Relaxed structures: amorphous Ga10Si8Te82

A learned potential made each cell by melting and quenching, and set its density. DFT then relaxed only the atoms.

A cell of the glass (Ga8Si6Te65), relaxed in r2SCAN-D3:
79
Lattice="14.1401 0 0 0 14.1401 0 0 0 14.1401" pbc="T T T"
Te 0.463 9.368 0.149
Te 2.45 5.429 0.408
Te 0.162 3.861 0.527
Te 8.17 9.884 0.5
Te 2.795 12.502 0.698
Si 9.554 11.954 0.872
Te 0.742 0.214 0.995
Te 12.311 6.997 1.241
Te 8.021 2.829 1.626
Te 2.777 9.012 1.841
Te 9.62 6.328 2.025
Te 6.35 13.919 2.322
Te 12.006 1.66 2.436
Te 6.82 5.183 2.734
Te 2.13 1.752 2.945
Te 5.65 11.422 3.229
Te 13.832 11.468 3.301
Te 9.902 12.399 3.331
Te 5.168 7.859 3.778
Te 10.769 9.855 3.807
Si 1.926 10.329 3.857
Te 10.15 2.987 4.15
Te 0.788 6.595 4.105
Ga 13.955 1.502 4.183
Te 8.073 8.974 4.45
Te 3.403 12.19 4.707
Te 3.604 3.945 4.766
Si 1.735 8.514 5.361
Te 14.059 13.213 5.404
Te 7.654 4.764 5.513
Te 11.518 6.872 5.702
Ga 1.37 4.743 5.895
Te 6.034 1.024 5.962
Ga 8.926 7.055 5.983
Te 10.279 0.938 6.069
Te 13.548 3.075 6.208
Te 4.058 8.113 6.316
Si 4.441 2.745 6.821
Te 6.492 11.31 7.015
Te 11.004 11.107 7.15
Te 0.182 9.042 7.284
Ga 8.133 1.447 7.415
Te 2.526 1.355 7.776
Te 11.746 5.304 7.932
Ga 8.658 10.525 8.14
Te 2.056 5.387 8.42
Te 8.049 3.856 8.523
Te 8.319 7.838 8.543
Te 5.24 4.417 8.58
Te 2.367 9.22 8.943
Te 2.656 11.982 8.991
Ga 5.294 12.051 9.155
Te 12.144 12.535 9.254
Si 1.646 3.095 9.392
Te 10.808 7.312 9.678
Te 8.381 0.351 9.93
Te 5.601 0.462 9.93
Te 13.401 2.55 10.073
Te 13.189 10.264 10.571
Te 8.749 11.558 10.647
Te 6.2 10.832 11.303
Te 14.103 0.129 11.356
Te 2.874 0.385 11.42
Te 13.821 6.482 11.382
Te 2.852 3.099 11.648
Te 3.772 8.151 11.703
Te 1.139 11.322 12.159
Te 6.898 5.503 12.488
Te 10.734 4.188 12.627
Te 9.72 8.648 12.651
Ga 1.614 7.293 12.908
Te 11.322 0.28 13.019
Si 12.754 5.43 13.404
Te 6.121 3.049 13.612
Ga 9.299 6.163 13.575
Te 11.661 11.727 13.62
Te 5.395 7.434 13.82
Te 4.931 14.009 13.979
Te 8.65 14.133 14.037

A cell of the glass (Ga8Si7Te66), relaxed in r2SCAN-D3:
81
Lattice="14.2457 0 0 0 14.2457 0 0 0 14.2457" pbc="T T T"
Te 4.878 4.381 0.016
Te 6.949 7.558 0.179
Te 3.513 10.736 0.439
Te 9.7 8.135 0.543
Te 13.507 8.886 0.729
Te 9.451 0.705 0.977
Te 10.813 4.057 0.968
Te 0.767 4.947 1.025
Te 11.843 11.177 1.075
Ga 6.878 1.159 1.323
Ga 13.237 3.086 1.293
Te 1.62 12.071 2.008
Te 5.562 13.333 2.2
Te 9.21 12.598 2.302
Ga 4.329 3.925 2.549
Si 6.266 7.413 2.626
Te 13.229 13.742 2.724
Te 3.93 6.48 2.985
Ga 9.887 7.582 3.064
Te 2.568 2.081 3.227
Te 5.944 9.801 3.359
Te 12.289 6.461 3.47
Te 6.43 2.632 3.588
Te 8.017 5.892 3.609
Te 13.197 9.112 3.62
Si 4.674 0.761 3.832
Te 13.15 2.214 3.9
Te 10.359 2.006 4.558
Te 9.919 9.661 4.714
Te 1.827 11.836 4.852
Te 9.935 13.619 4.924
Te 13.31 12.29 5.124
Te 1.655 5.378 5.516
Te 7.338 9.416 5.703
Te 5.06 13.618 5.921
Te 2.009 8.168 5.953
Ga 11.914 6.318 6.11
Te 9.581 5.154 6.437
Te 5.505 6.426 6.384
Te 3.903 4.204 6.845
Te 1.574 1.482 6.886
Te 12.206 8.763 7.041
Te 13.766 4.778 7.198
Si 3.278 14.056 7.673
Te 0.462 8.333 8.169
Te 9.811 0.462 8.431
Te 2.315 11.822 8.416
Te 10.902 3.951 8.613
Te 8.595 7.85 8.555
Si 6.547 6.373 8.677
Te 6.323 11.382 8.683
Te 9.878 12.014 8.92
Te 12.672 11.786 9.001
Te 6.735 3.865 9.06
Te 0.218 1.133 9.33
Te 4.525 0.887 9.605
Si 6.991 9.3 9.944
Si 8.952 3.661 10.218
Te 5.267 7.53 10.532
Ga 5.194 12.697 10.668
Ga 2.263 1.639 10.873
Te 2.56 4.289 11.049
Te 9.317 1.333 11.091
Te 14.141 5.515 11.062
Te 2.792 11.859 11.193
Te 13.192 13.228 11.302
Te 12.43 3.275 11.463
Te 1.763 8.192 11.519
Te 11.657 7.089 11.591
Te 13.494 9.269 11.832
Te 8.547 9.7 11.841
Te 8.653 5.176 12.179
Te 6.956 13.258 12.472
Te 11.129 11.961 12.762
Si 11.065 4.885 12.895
Te 5.69 1.808 13.307
Te 2.295 1.074 13.558
Ga 2.38 3.777 13.639
Te 6.673 10.668 13.622
Te 13.724 0.916 14.109
Te 2.864 8.083 14.076

A cell of the glass (Ga8Si6Te65), relaxed in r2SCAN-D3:
79
Lattice="14.1401 0 0 0 14.1401 0 0 0 14.1401" pbc="T T T"
Te 12.851 12.406 0.223
Te 5.285 0.811 0.305
Te 5.071 6.476 0.357
Te 13.359 5.807 0.658
Te 1.942 6.38 0.938
Te 10.722 8.523 1.148
Te 7.411 3.382 1.412
Te 5.595 10.502 1.396
Te 1.925 9.055 1.58
Te 10.376 3.329 1.699
Te 7.543 6.259 1.712
Te 8.591 12.033 1.658
Te 13.502 3.555 2.181
Te 0.534 12.075 2.344
Te 10.753 13.653 2.305
Te 2.673 0.819 2.539
Te 3.521 3.403 2.764
Te 10.274 5.551 3.391
Ga 5.946 2.976 3.678
Te 12.648 10.734 3.761
Te 0.271 8.201 4.339
Te 0.583 0.779 4.472
Te 9.386 0.803 4.476
Te 5.742 12.155 4.719
Te 12.934 4.38 4.869
Te 6.185 8.548 4.885
Te 2.641 6.617 5.014
Te 9.653 10.65 5.179
Te 6.401 0.818 5.292
Te 6.442 4.866 5.434
Te 9.144 4.4 5.7
Te 1.093 3.135 5.818
Si 7.264 10.561 5.927
Te 1.862 11.141 5.931
Te 12.444 7.708 6.247
Ga 13.41 11.403 6.212
Ga 9.803 13.028 6.241
Te 3.904 8.293 6.695
Te 3.844 1.054 6.783
Te 12.365 13.745 6.806
Te 12.786 9.718 8.116
Te 10.025 6.567 8.154
Te 3.954 4.025 8.292
Te 7.385 10.501 8.44
Te 4.585 13.073 8.412
Te 8.249 13.18 8.386
Te 0.215 5.393 8.515
Te 2.132 11.822 8.595
Te 11.545 3.067 8.779
Te 7.361 6.671 8.8
Te 8.793 2.603 8.987
Te 1.77 7.681 8.968
Te 0.997 1.297 9.312
Si 1.794 3.681 9.614
Te 12.002 13.047 9.571
Te 3.97 6.222 10.091
Si 12.748 1.291 10.155
Te 5.569 1.859 10.369
Ga 8.051 4.738 10.447
Te 11.009 7.569 10.56
Te 6.565 12.3 11.85
Te 5.974 4.126 11.922
Te 3.8 9.15 11.897
Te 10.622 11.388 11.874
Te 2.055 4.287 12.058
Te 10.152 5.395 12.093
Te 13.986 8.972 12.148
Te 7.587 8.718 12.214
Si 6.656 0.679 12.315
Te 12.571 1.89 12.606
Te 9.074 1.152 12.851
Te 1.123 1.96 13.241
Si 1.839 9.931 13.327
Te 2.246 12.435 13.319
Ga 8.859 12.674 13.31
Ga 12.064 10.017 13.618
Si 5.57 8.82 13.663
Ga 9.07 7.236 13.761
Ga 4.831 12.404 13.896

A cell of the glass (Ga8Si6Te65), relaxed in r2SCAN-D3:
79
Lattice="14.1401 0 0 0 14.1401 0 0 0 14.1401" pbc="T T T"
Te 7.056 7.799 0.072
Te 5.529 10.932 0.214
Te 2.714 1.345 0.426
Te 10.906 1.437 0.512
Te 9.125 5.923 0.695
Te 12.609 7.585 0.861
Te 7.253 3.536 0.962
Te 5.878 0.898 1.246
Te 1.813 3.777 1.35
Te 11.882 3.909 1.432
Si 10.91 9.349 1.495
Te 2.299 10.544 1.617
Te 4.462 7.159 1.937
Te 11.625 11.695 2.148
Te 8.174 13.836 2.422
Ga 5.759 4.838 2.633
Te 4.083 12.178 3.159
Ga 9.422 6.173 3.314
Te 7.653 9.947 3.381
Te 1.055 9.19 3.606
Te 3.8 3.617 3.801
Te 13.701 5.272 3.984
Te 2.375 6.693 4
Ga 5.946 8.045 3.985
Te 10.366 8.597 3.998
Te 10.884 4.147 4.128
Te 11.573 0.47 4.55
Te 8.079 1.642 4.481
Te 1.698 0.68 4.734
Te 7.212 5.786 4.661
Te 5.383 1.571 5.087
Te 12.903 7.484 5.355
Te 2.634 12.275 5.447
Ga 7.011 10.277 5.944
Te 4.726 9.004 6.046
Te 10.654 12.343 6.007
Te 13.618 1.363 6.188
Te 13.158 11.229 6.286
Te 6.902 12.807 6.592
Te 3.049 3.958 7.633
Te 9.063 9.791 7.612
Te 9.592 2.616 8.005
Te 12.714 4.791 8.201
Te 10.783 6.909 8.238
Te 6.689 5.614 8.383
Te 0.113 12.596 8.444
Si 7.831 11.755 8.671
Te 0.605 8.038 8.804
Te 3.895 11.477 8.865
Te 3.341 7.712 9.082
Te 5.786 1.145 9.171
Te 1.185 3.025 9.392
Ga 5.009 3.879 9.414
Si 8.287 1.311 9.715
Si 11.295 3.328 9.687
Te 9.428 13.174 10.013
Te 2.388 0.701 10.33
Te 6.124 10.982 10.367
Si 9.785 6.876 10.591
Te 12.413 1.244 10.65
Te 7.255 6.943 10.678
Te 0.024 11.026 10.732
Te 14.08 6.601 11.039
Ga 2.628 10.858 11.087
Te 10.603 4.697 11.692
Te 3.497 8.423 11.746
Te 10.475 9.002 11.721
Te 4.196 4.503 11.799
Te 8.076 2.6 11.884
Te 6.015 0.641 12.207
Ga 3.679 2.044 12.192
Te 3.538 12.429 13.043
Si 12.931 1.597 13.153
Te 14.085 3.856 13.264
Te 0.636 8.154 13.258
Te 11.867 12.27 13.591
Te 8.056 11.918 13.708
Te 0.191 13.742 13.864
Ga 9.101 9.488 13.983

A cell of the glass (Ga8Si7Te66), relaxed in r2SCAN-D3:
81
Lattice="14.2457 0 0 0 14.2457 0 0 0 14.2457" pbc="T T T"
Te 12.05 1.785 0.472
Si 2.406 12.04 0.45
Si 2.915 0.897 0.71
Te 9.472 3.968 0.888
Ga 11.569 7.95 1.089
Ga 6.198 11.729 1.168
Te 9.187 6.723 1.528
Te 1.065 7.168 1.499
Te 10.902 11.988 1.593
Te 5.047 1.885 1.672
Te 3.976 10.458 1.663
Te 4.799 7.272 1.872
Te 1.757 13.642 2.334
Te 8.163 10.216 2.394
Te 6.524 14.02 2.625
Te 10.18 0.859 3.229
Te 12.186 4.845 3.166
Te 12.748 8.945 3.223
Si 0.298 5.662 3.415
Te 5.541 5.04 3.527
Te 12.855 0.542 3.691
Te 1.629 3.555 3.789
Ga 13.395 2.949 4.487
Te 6.392 10.123 4.525
Te 9.445 4.615 4.802
Te 10.464 8.592 4.781
Te 9.24 13.188 5.132
Te 5.422 13.512 5.398
Te 4.037 1.549 5.61
Te 0.299 7.094 5.559
Te 5.026 6.546 5.726
Te 7.374 3.051 5.858
Te 11.487 11.891 5.864
Te 1.446 0.477 6.2
Te 7.244 8.14 6.198
Te 2.487 12.156 6.413
Ga 10.872 5.058 6.94
Te 12.941 3.299 7.087
Te 11.889 7.627 7.069
Ga 0.508 5.193 7.433
Te 8.212 11.55 7.748
Te 12.884 13.583 7.699
Te 2.922 4.377 7.784
Te 0.163 11.245 7.808
Te 2.611 8.823 7.924
Si 8.297 2.883 8.17
Te 10.119 1.147 8.438
Te 9.418 4.923 9.083
Ga 3.27 6.558 9.158
Si 8.818 13.443 9.313
Te 6.019 10.745 9.431
Te 4.906 13.248 9.473
Te 6.267 2.513 9.602
Te 13.593 6.149 9.593
Te 9.563 8.606 9.574
Te 1.367 2.288 9.941
Te 5.757 6.632 9.921
Te 11.567 10.501 9.966
Si 6.928 0.196 10.368
Ga 2.033 9.3 10.401
Te 0.523 11.345 11.008
Te 13.76 0.707 11.24
Te 1.523 6.757 11.215
Te 10.337 12.62 11.184
Te 10.861 7.235 11.709
Te 4.061 10.006 11.85
Te 3.274 2.948 11.882
Te 11.906 2.581 12.039
Si 5.319 7.852 12.073
Te 7.546 0.569 12.79
Te 7.815 4.193 12.892
Te 7.398 8.876 12.904
Te 3.359 13.657 12.995
Ga 8.721 6.66 13.113
Te 7.324 12.042 13.13
Te 4.222 6.179 13.636
Te 0.502 10.635 13.781
Te 10.813 9.993 13.871
Te 13.226 6.36 14.104
Te 12.681 13.388 14.14
Te 1.833 3.079 14.236

A cell of the glass (Ga8Si6Te65), relaxed in r2SCAN-D3:
79
Lattice="14.1401 0 0 0 14.1401 0 0 0 14.1401" pbc="T T T"
Si 3.071 0.257 0.247
Te 6.053 10.922 0.261
Te 13.627 1.078 0.824
Te 8.408 2.662 0.858
Si 6.281 1.294 1.251
Te 2.562 5.841 1.332
Te 1.065 8.174 1.355
Si 7.956 12.026 1.471
Te 13.32 11.277 1.745
Te 4.73 2.895 2.383
Te 11.692 8.005 2.539
Te 2.473 11.263 2.49
Te 5.098 10.134 2.732
Te 3.17 14.027 2.754
Te 6.706 6.567 2.921
Te 11.715 13.607 2.915
Ga 7.066 3.977 3.028
Te 8.873 10.209 2.985
Te 7.274 13.902 3.01
Te 10.712 2.119 3.533
Te 0.058 4.178 3.589
Te 4.042 6.184 3.617
Te 10.331 5.933 3.685
Ga 10.493 11.731 4.386
Si 12.657 2.738 4.969
Te 12.69 10.421 5.04
Te 13.967 0.432 5.155
Te 2.84 10.002 5.175
Te 8.133 3.128 5.294
Te 1.431 5.103 5.783
Te 13.864 7.475 5.866
Ga 11.562 6.116 6.022
Te 2.103 1.822 6.213
Te 5.535 3.493 6.282
Te 9.299 13.173 6.3
Te 4.213 13.979 6.254
Te 6.674 12.007 6.644
Te 2.419 11.932 7.038
Te 12.073 3.791 7.179
Te 12.17 13.878 7.333
Te 5.15 5.888 7.47
Ga 12.282 11.166 7.466
Te 9.771 10.215 7.556
Te 10.047 7.303 7.904
Ga 13.887 7.833 8.552
Te 5.265 9.369 8.759
Te 8.925 2.389 8.878
Te 0.031 10.377 9.02
Si 6.916 12.796 9.092
Te 0.612 0.382 9.198
Te 6.477 1.164 9.344
Te 2.008 6.77 9.412
Te 2.577 3.337 9.78
Te 11.996 6.496 9.803
Te 6.269 5.408 9.995
Te 9.178 12.246 10.106
Te 3.161 0.664 10.289
Te 5.043 11.618 10.336
Ga 6.203 8.037 10.777
Te 12.897 1.002 11.129
Te 9.956 3.589 11.27
Te 8.676 8.612 11.302
Te 2.366 8.759 11.377
Te 4.058 4.589 11.64
Te 12.559 12.503 11.878
Te 14.043 5.459 12.106
Te 8.838 0.005 12.169
Te 12.336 9.274 12.541
Te 7.978 4.514 12.871
Te 4.582 8.005 12.861
Ga 0.343 7.918 12.993
Te 5.314 0.488 13.222
Te 2.136 12.255 13.382
Te 1.689 2.224 13.734
Te 11.938 5.082 13.857
Te 8.492 8.176 13.984
Te 9.872 12.424 14.039
Si 13.879 12.84 14.016
Ga 11.091 7.602 14.129
